Relaxed structures from a DFT study of the reaction NH2(g) + H* → NH3(g) (abstraction by a radical) at a surface Si atom on H-covered 4H-SiC(0001)

They can include metastable forms, forms that only their symmetry keeps from distorting, and reference structures, such as a clean host or a free molecule. Many lattices were held, and may come from another functional. Learned potentials proposed many of the starting structures, and made any amorphous part.

A slab (48 C, 26 H, 1 N and 48 Si atoms, net moment 1 μB), relaxed in r2SCAN+rVV10 with the first 36 atoms held:
123
Lattice="10.6518 0 0 -5.3259 9.2247 0 0 0 27.5" pbc="T T F"
H 1.775 0 6
H 7.101 0 6
H -0.888 1.538 6
H 4.438 1.538 6
H 1.775 3.075 6
H 7.101 3.075 6
H -0.888 4.612 6
H 4.438 4.612 6
H -3.551 6.15 6
H 1.775 6.15 6
H -0.888 7.687 6
H 4.438 7.687 6
C 1.775 0 7.08
C 7.101 0 7.08
C -0.888 1.538 7.08
C 4.438 1.538 7.08
C 1.775 3.075 7.08
C 7.101 3.075 7.08
C -0.888 4.612 7.08
C 4.438 4.612 7.08
C -3.551 6.15 7.08
C 1.775 6.15 7.08
C -0.888 7.687 7.08
C 4.438 7.687 7.08
Si 3.551 0 7.707
Si 8.877 0 7.707
Si 0.888 1.538 7.707
Si 6.213 1.538 7.707
Si -1.775 3.075 7.707
Si 3.551 3.075 7.707
Si 0.888 4.612 7.707
Si 6.213 4.612 7.707
Si -1.775 6.15 7.707
Si 3.551 6.15 7.707
Si -4.438 7.687 7.707
Si 0.888 7.687 7.707
C 3.551 0 9.588
C 8.876 0 9.588
C 0.888 1.538 9.588
C 6.214 1.537 9.588
C -1.775 3.075 9.588
C 3.551 3.075 9.588
C 0.888 4.612 9.588
C 6.214 4.612 9.588
C -1.775 6.15 9.588
C 3.551 6.15 9.588
C -4.438 7.687 9.588
C 0.888 7.687 9.588
Si 0 0 10.222
Si 5.326 0 10.222
Si 2.663 1.537 10.222
Si 7.989 1.538 10.223
Si 0 3.075 10.223
Si 5.326 3.075 10.222
Si -2.663 4.612 10.223
Si 2.663 4.613 10.222
Si 0 6.15 10.223
Si 5.326 6.15 10.223
Si -2.663 7.687 10.223
Si 2.663 7.687 10.223
C 0 0 12.112
C 5.326 0 12.112
C 2.663 1.537 12.112
C 7.989 1.538 12.113
C 0 3.075 12.112
C 5.326 3.075 12.112
C -2.663 4.612 12.113
C 2.663 4.613 12.112
C 0 6.15 12.112
C 5.326 6.15 12.112
C -2.663 7.687 12.112
C 2.663 7.687 12.112
Si 3.551 0 12.739
Si 8.876 0 12.74
Si 0.887 1.537 12.739
Si 6.214 1.537 12.741
Si -1.775 3.075 12.742
Si 3.551 3.075 12.738
Si 0.887 4.613 12.74
Si 6.214 4.612 12.741
Si -1.775 6.149 12.741
Si 3.55 6.15 12.741
Si -4.438 7.687 12.74
Si 0.888 7.687 12.741
C 3.55 0 14.625
C 8.876 0 14.625
C 0.887 1.537 14.624
C 6.213 1.537 14.626
C -1.775 3.075 14.627
C 3.552 3.075 14.622
C 0.887 4.613 14.625
C 6.214 4.612 14.626
C -1.775 6.149 14.625
C 3.551 6.15 14.626
C -4.438 7.687 14.625
C 0.888 7.687 14.626
Si 1.775 0 15.239
Si 7.101 -0.001 15.244
Si -0.888 1.537 15.245
Si 4.438 1.538 15.241
Si 1.776 3.076 15.238
Si 7.102 3.075 15.245
Si -0.887 4.612 15.25
Si 4.438 4.612 15.242
Si -3.55 6.149 15.244
Si 1.775 6.149 15.245
Si -0.888 7.687 15.244
Si 4.438 7.688 15.243
H 1.775 0 16.732
H 7.102 0 16.735
H 4.433 1.54 16.734
H 9.765 1.533 16.735
H 1.774 3.074 16.734
H 7.1 3.075 16.736
H -0.886 4.613 16.738
H 4.436 4.609 16.734
H 1.776 6.148 16.736
H -3.551 6.151 16.735
H -0.889 7.689 16.735
H 4.44 7.689 16.734
H 1.183 1.604 18.615
N 1.172 2.601 18.868
H 2.155 2.781 19.113

A slab (48 C, 26 H, 1 N and 48 Si atoms, net moment 1 μB), relaxed in r2SCAN+rVV10 with the first 36 atoms held:
123
Lattice="10.6518 0 0 -5.3259 9.2247 0 0 0 27.5" pbc="T T F"
H 1.775 0 6
H 7.101 0 6
H -0.888 1.538 6
H 4.438 1.538 6
H 1.775 3.075 6
H 7.101 3.075 6
H -0.888 4.612 6
H 4.438 4.612 6
H -3.551 6.15 6
H 1.775 6.15 6
H -0.888 7.687 6
H 4.438 7.687 6
C 1.775 0 7.08
C 7.101 0 7.08
C -0.888 1.538 7.08
C 4.438 1.538 7.08
C 1.775 3.075 7.08
C 7.101 3.075 7.08
C -0.888 4.612 7.08
C 4.438 4.612 7.08
C -3.551 6.15 7.08
C 1.775 6.15 7.08
C -0.888 7.687 7.08
C 4.438 7.687 7.08
Si 3.551 0 7.707
Si 8.877 0 7.707
Si 0.888 1.538 7.707
Si 6.213 1.538 7.707
Si -1.775 3.075 7.707
Si 3.551 3.075 7.707
Si 0.888 4.612 7.707
Si 6.213 4.612 7.707
Si -1.775 6.15 7.707
Si 3.551 6.15 7.707
Si -4.438 7.687 7.707
Si 0.888 7.687 7.707
C 3.551 0 9.588
C 8.876 0 9.588
C 0.887 1.537 9.588
C 6.214 1.537 9.588
C -1.775 3.075 9.588
C 3.551 3.075 9.588
C 0.888 4.612 9.588
C 6.213 4.612 9.588
C -1.775 6.15 9.588
C 3.551 6.15 9.588
C -4.438 7.687 9.588
C 0.888 7.687 9.588
Si 0 0 10.222
Si 5.326 0 10.222
Si 2.663 1.537 10.222
Si 7.989 1.537 10.223
Si 0 3.075 10.222
Si 5.326 3.075 10.223
Si -2.663 4.612 10.222
Si 2.663 4.612 10.222
Si 0 6.15 10.223
Si 5.326 6.15 10.222
Si -2.663 7.687 10.222
Si 2.663 7.687 10.223
C 0 0 12.112
C 5.326 0 12.112
C 2.663 1.537 12.111
C 7.989 1.537 12.113
C 0 3.075 12.112
C 5.326 3.075 12.112
C -2.663 4.612 12.112
C 2.663 4.612 12.112
C 0 6.15 12.112
C 5.326 6.15 12.112
C -2.663 7.687 12.112
C 2.663 7.687 12.112
Si 3.551 0 12.739
Si 8.876 0 12.741
Si 0.887 1.537 12.739
Si 6.213 1.537 12.74
Si -1.775 3.075 12.741
Si 3.55 3.075 12.738
Si 0.887 4.613 12.74
Si 6.214 4.612 12.74
Si -1.775 6.149 12.741
Si 3.55 6.15 12.74
Si -4.438 7.687 12.74
Si 0.887 7.687 12.741
C 3.55 0 14.625
C 8.876 0 14.626
C 0.887 1.537 14.623
C 6.213 1.537 14.626
C -1.775 3.075 14.626
C 3.55 3.075 14.623
C 0.887 4.613 14.624
C 6.213 4.612 14.625
C -1.776 6.149 14.625
C 3.55 6.149 14.625
C -4.438 7.687 14.625
C 0.887 7.687 14.625
Si 1.774 0.001 15.24
Si 7.101 -0.001 15.244
Si -0.888 1.537 15.244
Si 4.438 1.538 15.24
Si 1.774 3.075 15.24
Si 7.101 3.075 15.244
Si -0.888 4.612 15.247
Si 4.437 4.612 15.241
Si -3.55 6.149 15.243
Si 1.775 6.149 15.246
Si -0.888 7.687 15.244
Si 4.438 7.687 15.244
H 1.775 0.004 16.732
H 7.1 0.001 16.735
H -0.884 1.537 16.735
H 4.434 1.54 16.733
H 1.774 3.075 16.734
H 7.1 3.075 16.734
H -0.887 4.612 16.737
H 4.435 4.608 16.733
H -3.551 6.15 16.734
H 1.776 6.147 16.736
H -0.889 7.689 16.735
H 4.439 7.687 16.734
H 3.049 3.171 18.858
H 1.997 1.96 18.953
N 2.049 2.986 19.013

A slab (48 C, 26 H, 1 N and 48 Si atoms, net moment 1 μB), relaxed in r2SCAN+rVV10 with the first 36 atoms held:
123
Lattice="10.6518 0 0 -5.3259 9.2247 0 0 0 27.5" pbc="T T F"
H 1.775 0 6
H 7.101 0 6
H -0.888 1.538 6
H 4.438 1.538 6
H 1.775 3.075 6
H 7.101 3.075 6
H -0.888 4.612 6
H 4.438 4.612 6
H -3.551 6.15 6
H 1.775 6.15 6
H -0.888 7.687 6
H 4.438 7.687 6
C 1.775 0 7.08
C 7.101 0 7.08
C -0.888 1.538 7.08
C 4.438 1.538 7.08
C 1.775 3.075 7.08
C 7.101 3.075 7.08
C -0.888 4.612 7.08
C 4.438 4.612 7.08
C -3.551 6.15 7.08
C 1.775 6.15 7.08
C -0.888 7.687 7.08
C 4.438 7.687 7.08
Si 3.551 0 7.707
Si 8.877 0 7.707
Si 0.888 1.538 7.707
Si 6.213 1.538 7.707
Si -1.775 3.075 7.707
Si 3.551 3.075 7.707
Si 0.888 4.612 7.707
Si 6.213 4.612 7.707
Si -1.775 6.15 7.707
Si 3.551 6.15 7.707
Si -4.438 7.687 7.707
Si 0.888 7.687 7.707
C 3.55 0 9.588
C 8.876 0 9.588
C 0.888 1.537 9.588
C 6.214 1.537 9.588
C -1.775 3.075 9.588
C 3.551 3.075 9.588
C 0.888 4.612 9.588
C 6.214 4.613 9.588
C -1.776 6.15 9.588
C 3.551 6.15 9.588
C -4.438 7.687 9.588
C 0.888 7.688 9.588
Si 5.326 0 10.223
Si 2.663 1.537 10.223
Si 7.989 1.537 10.223
Si 0 3.075 10.223
Si 5.327 3.075 10.222
Si -2.663 4.612 10.223
Si 2.663 4.613 10.222
Si 5.326 6.15 10.223
Si -0.001 6.151 10.221
Si -2.663 7.687 10.223
Si 2.663 7.687 10.223
Si -5.326 9.224 10.221
C 5.326 0 12.113
C 2.663 1.537 12.113
C 7.989 1.537 12.113
C 0 3.075 12.113
C 5.327 3.075 12.11
C -2.663 4.612 12.113
C 2.663 4.612 12.113
C 5.326 6.15 12.113
C -0.001 6.151 12.109
C -2.663 7.687 12.113
C 2.663 7.687 12.113
C 5.325 9.223 12.11
Si 3.551 0 12.742
Si 8.877 0 12.741
Si 0.887 1.537 12.737
Si 6.214 1.537 12.741
Si -1.776 3.075 12.743
Si 3.551 3.075 12.739
Si 0.887 4.613 12.737
Si 6.213 4.612 12.741
Si -1.775 6.149 12.741
Si 3.55 6.15 12.743
Si -4.439 7.687 12.741
Si 0.887 7.687 12.741
C 3.55 0 14.627
C 8.876 0 14.626
C 0.883 1.529 14.624
C 6.214 1.537 14.625
C -1.775 3.075 14.628
C 3.559 3.074 14.626
C 0.882 4.621 14.622
C 6.213 4.612 14.626
C -1.776 6.15 14.626
C 3.55 6.149 14.628
C -4.439 7.687 14.626
C 0.888 7.688 14.626
Si 7.101 0 15.245
Si 4.441 1.536 15.248
Si 9.762 1.537 15.249
Si 1.773 3.076 15.212
Si 7.101 3.075 15.245
Si -0.89 4.613 15.249
Si 4.439 4.613 15.248
Si -3.551 6.149 15.245
Si 1.775 6.151 15.248
Si -0.888 7.687 15.245
Si 4.438 7.688 15.246
Si -3.551 9.223 15.246
H 7.101 0.001 16.735
H -0.886 1.536 16.74
H 4.446 1.535 16.738
H 7.098 3.074 16.736
H -0.886 4.612 16.739
H 4.44 4.611 16.739
H 1.775 6.147 16.739
H 7.1 6.15 16.735
H -0.887 7.687 16.737
H 4.439 7.688 16.737
H -3.552 9.222 16.737
H 1.826 2.888 18.048
H 2.461 1.638 18.877
N 2.255 2.631 18.936
H 3.15 3.11 18.966
